Relaxed structures from a DFT study of O at the Σ5 (310)[001] symmetric tilt grain boundary in bcc Mo

They can include metastable forms and reference structures, such as a clean host or a free molecule. Learned potentials proposed many of the starting structures, and made any amorphous part.

A periodic cell (Mo130O), relaxed in r2SCAN with the first 15 atoms held:
131
Lattice="7.8769 4.9818 0 -7.8769 4.9818 0 0 0 26.3914" pbc="T T T"
Mo -4.726 4.444 0
Mo -1.575 4.444 0
Mo 1.575 4.444 0
Mo 4.726 4.444 0
Mo 0 9.426 0
Mo -1.998 1.502 1.194
Mo 1.153 1.502 1.194
Mo -3.573 6.484 1.194
Mo -0.422 6.484 1.194
Mo 2.728 6.484 1.194
Mo -1.153 1.502 25.198
Mo 1.998 1.502 25.198
Mo -2.728 6.484 25.198
Mo 0.422 6.484 25.198
Mo 3.573 6.484 25.198
Mo -3.471 3.497 2.111
Mo -0.32 3.498 2.109
Mo 2.83 3.498 2.109
Mo -1.896 8.48 2.11
Mo 1.255 8.479 2.109
Mo -0.34 0.488 3.106
Mo -5.067 5.469 3.106
Mo -1.915 5.468 3.106
Mo 1.235 5.469 3.107
Mo 4.385 5.468 3.106
Mo -1.91 2.495 4.109
Mo 1.24 2.497 4.11
Mo -3.485 7.477 4.112
Mo -0.333 7.479 4.11
Mo 2.816 7.478 4.113
Mo -6.636 4.48 5.094
Mo -3.486 4.479 5.092
Mo -0.335 4.482 5.093
Mo 2.816 4.481 5.094
Mo 5.967 4.482 5.096
Mo -0.337 1.491 6.088
Mo -5.062 6.471 6.086
Mo -1.912 6.473 6.083
Mo 1.238 6.472 6.087
Mo 4.388 6.472 6.086
Mo -5.066 3.487 7.098
Mo -1.918 3.492 7.09
Mo 1.238 3.49 7.095
Mo 4.39 3.493 7.09
Mo -0.337 8.47 7.093
Mo -6.64 5.478 8.078
Mo -3.491 5.482 8.072
Mo -0.337 5.479 8.083
Mo 2.813 5.477 8.088
Mo 5.963 5.48 8.086
Mo -3.489 2.479 9.065
Mo -0.332 2.48 9.069
Mo 2.815 2.487 9.067
Mo -1.911 7.461 9.062
Mo 1.237 7.466 9.07
Mo -5.08 4.492 10.089
Mo -1.921 4.485 10.073
Mo 1.235 4.492 10.077
Mo 4.378 4.485 10.087
Mo -0.356 9.471 10.078
Mo 1.254 1.461 11.023
Mo -3.457 6.449 11.037
Mo -1.898 1.481 11.067
Mo -0.325 6.476 11.068
Mo 2.818 6.456 11.076
Mo -3.596 3.484 11.996
Mo -0.472 3.537 11.958
Mo 2.734 3.474 12.017
Mo -2.019 8.449 12.014
Mo 1.133 8.46 12.006
Mo -0.143 0.572 13.129
O 1.579 1.802 13.198
Mo -1.55 5.542 13.218
Mo 1.577 5.524 13.196
Mo 4.704 5.542 13.172
Mo -4.577 5.559 13.262
Mo -2.706 3.466 14.381
Mo 0.419 3.473 14.376
Mo 3.624 3.534 14.436
Mo -1.129 8.464 14.4
Mo 2.019 8.456 14.388
Mo -2.826 6.464 15.325
Mo 0.335 6.457 15.317
Mo 3.479 6.476 15.325
Mo -1.266 1.467 15.354
Mo 1.899 1.46 15.371
Mo -4.37 4.491 16.315
Mo -1.227 4.487 16.305
Mo 1.915 4.492 16.315
Mo 5.071 4.487 16.319
Mo 0.354 9.475 16.304
Mo -2.814 2.481 17.331
Mo 0.338 2.488 17.325
Mo 3.484 2.481 17.325
Mo -1.236 7.462 17.327
Mo 1.915 7.466 17.322
Mo -5.96 5.478 18.317
Mo -2.809 5.481 18.308
Mo 0.341 5.478 18.306
Mo 3.491 5.48 18.311
Mo 6.645 5.483 18.322
Mo -4.389 3.488 19.3
Mo -1.239 3.493 19.302
Mo 1.914 3.49 19.298
Mo 5.07 3.493 19.303
Mo 0.34 8.469 19.295
Mo 0.335 1.489 20.307
Mo -4.39 6.473 20.305
Mo -1.239 6.472 20.308
Mo 1.912 6.472 20.305
Mo 5.062 6.473 20.309
Mo -5.965 4.48 21.299
Mo -2.813 4.481 21.296
Mo 0.337 4.48 21.299
Mo 3.488 4.482 21.299
Mo 6.639 4.479 21.3
Mo -1.239 2.495 22.281
Mo 1.911 2.496 22.282
Mo -2.815 7.477 22.283
Mo 0.337 7.478 22.279
Mo 3.486 7.479 22.282
Mo 0.34 0.487 23.286
Mo -4.386 5.47 23.286
Mo -1.235 5.468 23.286
Mo 1.916 5.469 23.285
Mo 5.066 5.468 23.285
Mo -2.831 3.497 24.284
Mo 0.32 3.497 24.284
Mo 3.47 3.497 24.284
Mo -1.255 8.479 24.284
Mo 1.895 8.479 24.285

A periodic cell (Mo130O), relaxed in r2SCAN with the first 15 atoms held:
131
Lattice="7.8769 4.9818 0 -7.8769 4.9818 0 0 0 26.3914" pbc="T T T"
Mo -4.726 4.444 0
Mo -1.575 4.444 0
Mo 1.575 4.444 0
Mo 4.726 4.444 0
Mo 0 9.426 0
Mo -1.998 1.502 1.194
Mo 1.153 1.502 1.194
Mo -3.573 6.484 1.194
Mo -0.422 6.484 1.194
Mo 2.728 6.484 1.194
Mo -1.153 1.502 25.198
Mo 1.998 1.502 25.198
Mo -2.728 6.484 25.198
Mo 0.422 6.484 25.198
Mo 3.573 6.484 25.198
Mo -3.47 3.496 2.106
Mo -0.32 3.496 2.107
Mo 2.831 3.497 2.106
Mo -1.896 8.478 2.106
Mo 1.256 8.479 2.106
Mo -0.341 0.485 3.102
Mo -5.066 5.469 3.103
Mo -1.916 5.468 3.103
Mo 1.235 5.468 3.103
Mo 4.385 5.467 3.103
Mo -1.909 2.496 4.109
Mo 1.241 2.495 4.106
Mo -3.485 7.477 4.107
Mo -0.334 7.477 4.106
Mo 2.818 7.477 4.106
Mo -6.637 4.479 5.089
Mo -3.485 4.48 5.089
Mo -0.334 4.479 5.088
Mo 2.817 4.48 5.086
Mo 5.967 4.48 5.087
Mo -0.338 1.488 6.077
Mo -5.065 6.472 6.082
Mo -1.913 6.471 6.078
Mo 1.238 6.469 6.08
Mo 4.388 6.471 6.079
Mo -5.064 3.489 7.084
Mo -1.914 3.489 7.09
Mo 1.234 3.488 7.086
Mo 4.386 3.489 7.089
Mo -0.337 8.469 7.083
Mo -6.64 5.477 8.075
Mo -3.488 5.476 8.077
Mo -0.338 5.479 8.072
Mo 2.811 5.479 8.072
Mo 5.964 5.478 8.073
Mo -3.49 2.484 9.059
Mo -0.336 2.481 9.054
Mo 2.81 2.478 9.061
Mo -1.912 7.464 9.056
Mo 1.243 7.462 9.055
Mo -5.076 4.479 10.065
Mo -1.921 4.493 10.075
Mo 1.232 4.487 10.066
Mo 4.382 4.491 10.067
Mo -0.345 9.473 10.056
Mo -1.903 1.486 11.05
Mo -3.498 6.447 11.023
Mo -0.313 6.446 11.035
Mo 1.247 1.469 11.056
Mo 2.823 6.462 11.062
Mo -1.997 8.505 11.933
Mo -3.562 3.46 11.992
Mo -0.412 3.468 11.984
Mo 2.696 3.485 11.982
Mo 1.136 8.448 11.99
Mo -4.8 5.455 13.143
Mo -0.023 0.545 13.185
Mo -1.515 5.527 13.225
Mo 1.582 5.545 13.204
Mo 4.729 5.595 13.185
O -2.633 7.309 13.622
Mo -2.725 3.498 14.397
Mo 0.437 3.486 14.384
Mo 3.571 3.493 14.354
Mo -1.113 8.501 14.392
Mo 1.992 8.453 14.387
Mo -1.248 1.488 15.311
Mo 1.906 1.478 15.316
Mo 0.327 6.455 15.345
Mo 3.473 6.46 15.327
Mo -2.826 6.413 15.469
Mo -4.386 4.482 16.328
Mo -1.222 4.477 16.334
Mo 1.925 4.487 16.314
Mo 5.073 4.501 16.339
Mo 0.358 9.48 16.333
Mo -2.813 2.48 17.326
Mo 0.342 2.479 17.327
Mo 3.48 2.485 17.33
Mo -1.238 7.468 17.327
Mo 1.91 7.458 17.332
Mo -5.962 5.48 18.318
Mo 0.342 5.474 18.321
Mo 3.49 5.476 18.315
Mo 6.642 5.478 18.313
Mo -2.812 5.461 18.352
Mo -4.389 3.482 19.305
Mo -1.238 3.482 19.307
Mo 1.909 3.486 19.307
Mo 5.061 3.483 19.307
Mo 0.341 8.468 19.311
Mo 0.335 1.485 20.312
Mo -4.392 6.467 20.315
Mo -1.239 6.468 20.313
Mo 1.911 6.465 20.313
Mo 5.062 6.467 20.308
Mo -5.967 4.475 21.303
Mo -2.814 4.472 21.314
Mo 0.338 4.476 21.302
Mo 3.487 4.476 21.303
Mo 6.637 4.477 21.303
Mo -1.24 2.493 22.286
Mo 1.911 2.492 22.285
Mo -2.816 7.475 22.287
Mo 0.336 7.474 22.286
Mo 3.487 7.475 22.285
Mo 0.34 0.483 23.289
Mo -4.386 5.466 23.292
Mo -1.236 5.467 23.291
Mo 1.916 5.465 23.291
Mo 5.067 5.466 23.287
Mo -2.832 3.494 24.291
Mo 0.32 3.496 24.285
Mo 3.471 3.496 24.287
Mo -1.256 8.478 24.287
Mo 1.894 8.477 24.286

A periodic cell (Mo130O), relaxed in r2SCAN with the first 15 atoms held:
131
Lattice="7.8769 4.9818 0 -7.8769 4.9818 0 0 0 26.3914" pbc="T T T"
Mo -4.726 4.444 0
Mo -1.575 4.444 0
Mo 1.575 4.444 0
Mo 4.726 4.444 0
Mo 0 9.426 0
Mo -1.998 1.502 1.194
Mo 1.153 1.502 1.194
Mo -3.573 6.484 1.194
Mo -0.422 6.484 1.194
Mo 2.728 6.484 1.194
Mo -1.153 1.502 25.198
Mo 1.998 1.502 25.198
Mo -2.728 6.484 25.198
Mo 0.422 6.484 25.198
Mo 3.573 6.484 25.198
Mo -3.464 3.505 2.105
Mo -0.313 3.503 2.104
Mo 2.837 3.504 2.105
Mo -1.889 8.485 2.103
Mo 1.262 8.486 2.104
Mo -0.333 0.497 3.101
Mo -5.059 5.48 3.101
Mo -1.908 5.478 3.1
Mo 1.242 5.479 3.102
Mo 4.393 5.48 3.1
Mo -1.897 2.511 4.104
Mo 1.253 2.511 4.102
Mo -3.474 7.494 4.104
Mo -0.322 7.493 4.102
Mo 2.829 7.493 4.102
Mo -6.622 4.501 5.087
Mo -3.469 4.498 5.084
Mo -0.319 4.501 5.085
Mo 2.831 4.501 5.084
Mo 5.984 4.501 5.085
Mo -0.322 1.517 6.073
Mo -5.046 6.495 6.074
Mo -1.892 6.496 6.072
Mo 1.255 6.497 6.074
Mo 4.407 6.494 6.073
Mo -5.043 3.515 7.074
Mo -1.888 3.518 7.079
Mo 1.255 3.518 7.077
Mo 4.409 3.515 7.079
Mo -0.32 8.502 7.077
Mo -6.618 5.513 8.075
Mo -3.461 5.508 8.065
Mo -0.32 5.512 8.069
Mo 2.838 5.518 8.071
Mo 5.991 5.51 8.075
Mo -3.449 2.512 9.044
Mo 2.837 2.529 9.03
Mo -1.88 7.492 9.038
Mo -0.314 2.5 9.056
Mo 1.259 7.496 9.051
Mo -5.05 4.49 10.019
Mo 4.419 4.533 10.048
Mo -1.885 4.512 10.059
Mo 1.243 4.533 10.052
Mo -0.324 9.488 10.067
Mo -3.444 6.456 11.006
Mo 2.855 6.556 11.047
Mo -1.861 1.509 11.075
Mo 1.275 1.502 11.054
Mo -0.309 6.491 11.082
Mo -3.51 3.5 11.963
Mo -0.38 3.499 12.005
Mo 2.755 3.761 11.952
Mo -1.963 8.483 11.975
Mo 1.184 8.492 11.986
O 2.884 1.829 12.288
Mo -0.02 0.511 13.207
Mo -1.54 5.515 13.195
Mo 4.736 5.537 13.192
Mo 1.569 5.604 13.215
Mo -4.59 5.331 13.485
Mo -2.726 3.407 14.41
Mo 0.415 3.461 14.405
Mo 3.521 3.474 14.435
Mo -1.188 8.42 14.384
Mo 1.939 8.382 14.432
Mo -1.267 1.442 15.326
Mo -2.856 6.423 15.342
Mo 3.458 6.432 15.338
Mo 1.864 1.429 15.38
Mo 0.285 6.433 15.362
Mo -1.249 4.455 16.324
Mo 1.896 4.462 16.322
Mo 5.033 4.452 16.308
Mo 0.306 9.443 16.334
Mo -4.397 4.433 16.374
Mo -2.831 2.447 17.334
Mo 3.464 2.446 17.343
Mo 0.313 2.459 17.34
Mo -1.269 7.432 17.331
Mo 1.888 7.431 17.346
Mo -5.985 5.448 18.327
Mo -2.832 5.45 18.323
Mo 0.316 5.451 18.328
Mo 3.468 5.452 18.317
Mo 6.617 5.454 18.319
Mo -4.408 3.46 19.323
Mo -1.256 3.466 19.306
Mo 1.894 3.467 19.309
Mo 5.044 3.468 19.306
Mo 0.315 8.448 19.309
Mo 0.317 1.468 20.315
Mo 5.046 6.45 20.316
Mo -4.406 6.45 20.318
Mo -1.255 6.452 20.315
Mo 1.895 6.45 20.317
Mo -5.98 4.463 21.309
Mo -2.827 4.463 21.308
Mo 0.324 4.461 21.309
Mo 3.475 4.463 21.305
Mo 6.624 4.462 21.307
Mo -1.25 2.482 22.286
Mo 1.899 2.482 22.288
Mo -2.828 7.464 22.288
Mo 0.323 7.464 22.285
Mo 3.475 7.463 22.29
Mo 0.332 0.476 23.291
Mo -4.393 5.458 23.292
Mo -1.243 5.458 23.291
Mo 1.908 5.458 23.292
Mo 5.059 5.457 23.292
Mo -2.836 3.49 24.29
Mo 0.315 3.49 24.29
Mo 3.466 3.492 24.287
Mo -1.26 8.473 24.29
Mo 1.891 8.473 24.29

A periodic cell (Mo130O), relaxed in r2SCAN with the first 15 atoms held:
131
Lattice="7.8769 4.9818 0 -7.8769 4.9818 0 0 0 26.3914" pbc="T T T"
Mo -4.726 4.444 0
Mo -1.575 4.444 0
Mo 1.575 4.444 0
Mo 4.726 4.444 0
Mo 0 9.426 0
Mo -1.998 1.502 1.194
Mo 1.153 1.502 1.194
Mo -3.573 6.484 1.194
Mo -0.422 6.484 1.194
Mo 2.728 6.484 1.194
Mo -1.153 1.502 25.198
Mo 1.998 1.502 25.198
Mo -2.728 6.484 25.198
Mo 0.422 6.484 25.198
Mo 3.573 6.484 25.198
Mo -3.472 3.49 2.106
Mo -0.322 3.489 2.107
Mo 2.83 3.489 2.104
Mo -1.896 8.472 2.104
Mo 1.255 8.472 2.107
Mo -0.339 0.472 3.103
Mo -5.067 5.456 3.103
Mo -1.917 5.457 3.099
Mo 1.234 5.455 3.101
Mo 4.386 5.455 3.101
Mo -1.909 2.48 4.109
Mo 1.241 2.476 4.106
Mo -3.485 7.46 4.109
Mo -0.335 7.46 4.107
Mo 2.816 7.461 4.107
Mo -6.637 4.461 5.093
Mo -3.486 4.458 5.088
Mo -0.334 4.456 5.087
Mo 2.816 4.459 5.084
Mo 5.966 4.459 5.086
Mo -0.336 1.462 6.082
Mo -5.064 6.447 6.086
Mo -1.914 6.445 6.076
Mo 1.238 6.445 6.074
Mo 4.39 6.442 6.079
Mo -5.063 3.458 7.086
Mo -1.914 3.458 7.092
Mo 1.236 3.455 7.079
Mo 4.388 3.456 7.086
Mo -0.34 8.441 7.084
Mo -3.49 5.435 8.077
Mo -0.341 5.435 8.058
Mo 2.815 5.434 8.068
Mo 5.967 5.446 8.075
Mo -6.639 5.45 8.09
Mo -3.486 2.447 9.047
Mo -1.926 7.429 9.05
Mo 1.242 7.439 9.038
Mo -0.334 2.448 9.064
Mo 2.828 2.432 9.08
Mo -5.094 4.438 10.089
Mo -1.949 4.437 10.083
Mo 1.242 4.422 10.052
Mo 4.393 4.455 10.059
Mo -0.344 9.438 10.073
Mo -3.48 6.418 11.021
Mo -0.293 6.398 10.963
Mo 2.83 6.402 11.019
Mo 1.237 1.444 11.082
Mo -1.899 1.455 11.056
Mo -3.706 3.291 12.011
Mo -0.418 3.491 11.984
Mo 2.767 3.465 12.008
Mo -1.993 8.448 11.991
Mo 1.062 8.361 12.056
Mo -4.944 5.498 13.11
Mo -0.072 0.566 13.182
Mo 1.751 5.564 13.232
Mo 4.763 5.554 13.221
Mo -1.078 5.845 13.248
O -2.983 5.538 13.572
Mo 0.416 3.506 14.388
Mo 3.571 3.511 14.412
Mo -2.74 3.595 14.389
Mo -1.183 8.527 14.417
Mo 1.962 8.515 14.431
Mo -1.257 1.548 15.313
Mo 1.888 1.519 15.321
Mo 3.5 6.527 15.318
Mo -2.829 6.494 15.391
Mo 0.363 6.536 15.372
Mo -1.201 4.531 16.337
Mo 1.93 4.524 16.322
Mo 5.065 4.539 16.333
Mo 0.33 9.526 16.348
Mo -4.402 4.525 16.367
Mo -2.807 2.526 17.317
Mo 0.341 2.529 17.33
Mo 3.481 2.521 17.342
Mo -1.24 7.513 17.349
Mo 1.921 7.499 17.349
Mo -5.969 5.517 18.324
Mo -2.812 5.514 18.328
Mo 0.343 5.514 18.324
Mo 3.492 5.514 18.312
Mo 6.636 5.518 18.314
Mo -4.39 3.518 19.309
Mo -1.242 3.52 19.306
Mo 1.908 3.523 19.312
Mo 5.061 3.522 19.31
Mo 0.339 8.503 19.316
Mo 0.334 1.52 20.313
Mo -4.391 6.498 20.316
Mo -1.241 6.5 20.317
Mo 1.91 6.498 20.32
Mo 5.06 6.5 20.31
Mo -5.967 4.503 21.305
Mo -2.814 4.503 21.308
Mo 0.336 4.502 21.304
Mo 3.486 4.503 21.303
Mo 6.637 4.505 21.306
Mo -1.241 2.514 22.286
Mo 1.909 2.514 22.289
Mo -2.818 7.497 22.288
Mo 0.333 7.496 22.288
Mo 3.485 7.496 22.287
Mo 0.338 0.499 23.288
Mo -4.387 5.481 23.29
Mo -1.237 5.481 23.291
Mo 1.914 5.48 23.291
Mo 5.065 5.481 23.287
Mo -2.833 3.504 24.289
Mo 0.316 3.504 24.287
Mo 3.468 3.504 24.287
Mo -1.258 8.486 24.288
Mo 1.894 8.486 24.288

A periodic cell (Mo130O), relaxed in r2SCAN with the first 15 atoms held:
131
Lattice="7.8769 4.9818 0 -7.8769 4.9818 0 0 0 26.3914" pbc="T T T"
Mo -4.726 4.444 0
Mo -1.575 4.444 0
Mo 1.575 4.444 0
Mo 4.726 4.444 0
Mo 0 9.426 0
Mo -1.998 1.502 1.194
Mo 1.153 1.502 1.194
Mo -3.573 6.484 1.194
Mo -0.422 6.484 1.194
Mo 2.728 6.484 1.194
Mo -1.153 1.502 25.198
Mo 1.998 1.502 25.198
Mo -2.728 6.484 25.198
Mo 0.422 6.484 25.198
Mo 3.573 6.484 25.198
Mo -3.454 3.497 2.103
Mo -0.304 3.497 2.105
Mo 2.848 3.497 2.102
Mo -1.879 8.479 2.103
Mo 1.273 8.479 2.103
Mo -0.316 0.486 3.102
Mo -5.042 5.468 3.099
Mo -1.89 5.467 3.101
Mo 1.26 5.468 3.101
Mo 4.411 5.468 3.1
Mo -1.872 2.497 4.104
Mo 1.279 2.497 4.101
Mo -3.447 7.478 4.101
Mo -0.296 7.478 4.104
Mo 2.854 7.479 4.104
Mo -6.59 4.481 5.085
Mo -3.438 4.48 5.085
Mo -0.289 4.481 5.086
Mo 2.863 4.48 5.08
Mo 6.015 4.482 5.084
Mo -0.282 1.49 6.077
Mo -5.007 6.468 6.068
Mo -1.856 6.473 6.076
Mo 1.293 6.474 6.073
Mo 4.446 6.474 6.074
Mo -5 3.491 7.083
Mo -1.851 3.494 7.083
Mo 1.301 3.489 7.072
Mo 4.459 3.489 7.07
Mo -0.272 8.473 7.081
Mo -6.564 5.478 8.068
Mo -3.412 5.477 8.074
Mo -0.265 5.482 8.075
Mo 2.892 5.484 8.056
Mo 6.045 5.488 8.079
Mo 2.904 2.473 9.018
Mo -3.401 2.487 9.057
Mo -0.256 2.489 9.056
Mo -1.824 7.455 9.053
Mo 1.317 7.47 9.055
Mo 1.317 4.501 10.003
Mo 4.495 4.507 10.014
Mo -4.975 4.485 10.062
Mo -1.826 4.474 10.087
Mo -0.259 9.481 10.062
Mo 1.351 1.449 11.028
Mo 2.921 6.465 11.036
Mo -1.799 1.508 11.104
Mo -3.369 6.438 11.055
Mo -0.24 6.459 11.077
Mo 2.969 3.436 11.792
Mo -0.239 3.443 11.983
Mo -3.497 3.474 12.003
Mo -1.906 8.472 11.964
Mo 1.233 8.479 11.976
Mo 0.006 0.558 13.204
O 1.578 3.798 13.195
Mo -4.726 5.541 13.185
Mo -1.56 5.503 13.204
Mo 4.718 5.502 13.185
Mo 1.581 5.79 13.197
Mo 3.387 3.446 14.413
Mo -2.817 3.492 14.429
Mo -1.228 8.457 14.391
Mo 1.921 8.48 14.418
Mo 0.188 3.44 14.6
Mo -1.355 1.459 15.334
Mo -2.925 6.493 15.286
Mo 3.393 6.461 15.313
Mo 1.8 1.45 15.363
Mo 0.232 6.468 15.354
Mo -4.467 4.503 16.33
Mo 4.976 4.478 16.305
Mo 0.247 9.471 16.33
Mo -1.344 4.51 16.377
Mo 1.834 4.505 16.391
Mo -2.9 2.476 17.338
Mo 3.411 2.492 17.336
Mo -1.324 7.472 17.334
Mo 1.836 7.473 17.337
Mo 0.25 2.476 17.372
Mo -6.038 5.481 18.326
Mo -2.892 5.491 18.314
Mo 0.26 5.487 18.336
Mo 3.418 5.485 18.319
Mo 6.566 5.48 18.32
Mo -4.455 3.493 19.31
Mo -1.309 3.491 19.322
Mo 1.849 3.491 19.32
Mo 5.001 3.496 19.308
Mo 0.273 8.475 19.308
Mo 0.278 1.488 20.323
Mo -4.446 6.473 20.315
Mo -1.297 6.476 20.317
Mo 1.856 6.476 20.318
Mo 5.005 6.475 20.316
Mo -6.01 4.482 21.308
Mo -2.862 4.485 21.307
Mo 0.29 4.481 21.311
Mo 3.442 4.482 21.306
Mo 6.591 4.481 21.308
Mo -1.279 2.498 22.292
Mo 1.872 2.498 22.292
Mo -2.853 7.481 22.289
Mo 0.298 7.479 22.288
Mo 3.448 7.479 22.288
Mo 0.316 0.486 23.292
Mo -4.41 5.469 23.29
Mo -1.26 5.47 23.291
Mo 1.89 5.47 23.291
Mo 5.041 5.469 23.29
Mo -2.848 3.498 24.29
Mo 0.303 3.498 24.292
Mo 3.453 3.498 24.289
Mo -1.274 8.48 24.291
Mo 1.878 8.48 24.292

A periodic cell (Mo130O), relaxed in r2SCAN with the first 15 atoms held:
131
Lattice="7.8769 4.9818 0 -7.8769 4.9818 0 0 0 26.3914" pbc="T T T"
Mo -4.726 4.444 0
Mo -1.575 4.444 0
Mo 1.575 4.444 0
Mo 4.726 4.444 0
Mo 0 9.426 0
Mo -1.998 1.502 1.194
Mo 1.153 1.502 1.194
Mo -3.573 6.484 1.194
Mo -0.422 6.484 1.194
Mo 2.728 6.484 1.194
Mo -1.153 1.502 25.198
Mo 1.998 1.502 25.198
Mo -2.728 6.484 25.198
Mo 0.422 6.484 25.198
Mo 3.573 6.484 25.198
Mo -3.47 3.496 2.103
Mo -0.32 3.497 2.107
Mo 2.831 3.498 2.106
Mo -1.896 8.479 2.107
Mo 1.255 8.479 2.108
Mo -0.342 0.485 3.101
Mo -5.067 5.468 3.101
Mo -1.917 5.469 3.1
Mo 1.234 5.467 3.103
Mo 4.385 5.468 3.105
Mo -1.911 2.496 4.107
Mo 1.239 2.495 4.106
Mo -3.486 7.478 4.106
Mo -0.335 7.477 4.108
Mo 2.816 7.478 4.106
Mo -6.639 4.48 5.09
Mo -3.486 4.477 5.079
Mo -0.333 4.48 5.09
Mo 2.816 4.482 5.089
Mo 5.966 4.481 5.089
Mo -0.339 1.487 6.08
Mo -5.066 6.473 6.079
Mo -1.914 6.472 6.077
Mo 1.236 6.471 6.079
Mo 4.387 6.472 6.084
Mo -5.066 3.486 7.085
Mo -1.916 3.487 7.087
Mo 1.233 3.491 7.082
Mo 4.388 3.488 7.084
Mo -0.337 8.472 7.086
Mo -3.49 5.466 8.041
Mo -6.643 5.478 8.072
Mo -0.339 5.484 8.075
Mo 2.812 5.483 8.08
Mo 5.963 5.481 8.079
Mo -3.49 2.486 9.066
Mo -0.337 2.481 9.059
Mo 2.813 2.492 9.066
Mo -1.905 7.471 9.061
Mo 1.232 7.466 9.064
Mo -5.082 4.481 10.059
Mo -1.917 4.487 10.064
Mo 1.213 4.506 10.057
Mo 4.375 4.507 10.053
Mo -0.352 9.474 10.078
Mo -3.475 6.42 10.923
Mo 1.246 1.48 11.046
Mo -1.899 1.483 11.065
Mo -0.331 6.466 11.077
Mo 2.824 6.477 11.083
Mo -3.575 3.509 11.996
Mo -0.419 3.478 12.008
Mo 2.678 3.527 12
Mo -1.996 8.484 12.04
Mo 1.138 8.477 12.009
O -3.679 7.327 12.76
Mo -0.003 0.569 13.188
Mo -4.777 5.531 13.171
Mo -1.503 5.459 13.248
Mo 1.595 5.534 13.204
Mo 4.722 5.601 13.207
Mo -2.741 3.458 14.401
Mo 0.44 3.469 14.405
Mo -1.121 8.467 14.41
Mo 1.987 8.453 14.409
Mo 3.575 3.521 14.459
Mo -1.248 1.482 15.331
Mo 0.328 6.454 15.338
Mo 3.477 6.47 15.343
Mo 1.888 1.468 15.357
Mo -2.804 6.449 15.372
Mo -4.383 4.496 16.317
Mo -1.229 4.482 16.328
Mo 1.918 4.496 16.337
Mo 5.067 4.494 16.325
Mo 0.341 9.472 16.326
Mo -2.813 2.486 17.333
Mo 0.331 2.485 17.338
Mo 3.487 2.486 17.336
Mo -1.235 7.463 17.332
Mo 1.91 7.467 17.338
Mo -5.964 5.483 18.323
Mo -2.814 5.479 18.317
Mo 0.338 5.48 18.319
Mo 3.488 5.481 18.322
Mo 6.642 5.482 18.322
Mo -4.39 3.491 19.302
Mo -1.241 3.491 19.309
Mo 1.91 3.49 19.31
Mo 5.063 3.491 19.304
Mo 0.338 8.472 19.306
Mo 0.333 1.489 20.312
Mo -4.393 6.472 20.314
Mo -1.24 6.473 20.312
Mo 1.91 6.472 20.316
Mo 5.061 6.473 20.314
Mo -5.966 4.48 21.304
Mo -2.816 4.481 21.304
Mo 0.337 4.48 21.302
Mo 3.487 4.481 21.306
Mo 6.637 4.481 21.306
Mo -1.242 2.497 22.287
Mo 1.909 2.496 22.287
Mo -2.817 7.478 22.286
Mo 0.334 7.477 22.286
Mo 3.485 7.478 22.284
Mo 0.339 0.486 23.288
Mo -4.387 5.469 23.29
Mo -1.237 5.47 23.289
Mo 1.915 5.468 23.29
Mo 5.065 5.468 23.29
Mo -2.832 3.497 24.287
Mo 0.318 3.497 24.287
Mo 3.469 3.497 24.287
Mo -1.257 8.479 24.287
Mo 1.894 8.479 24.288
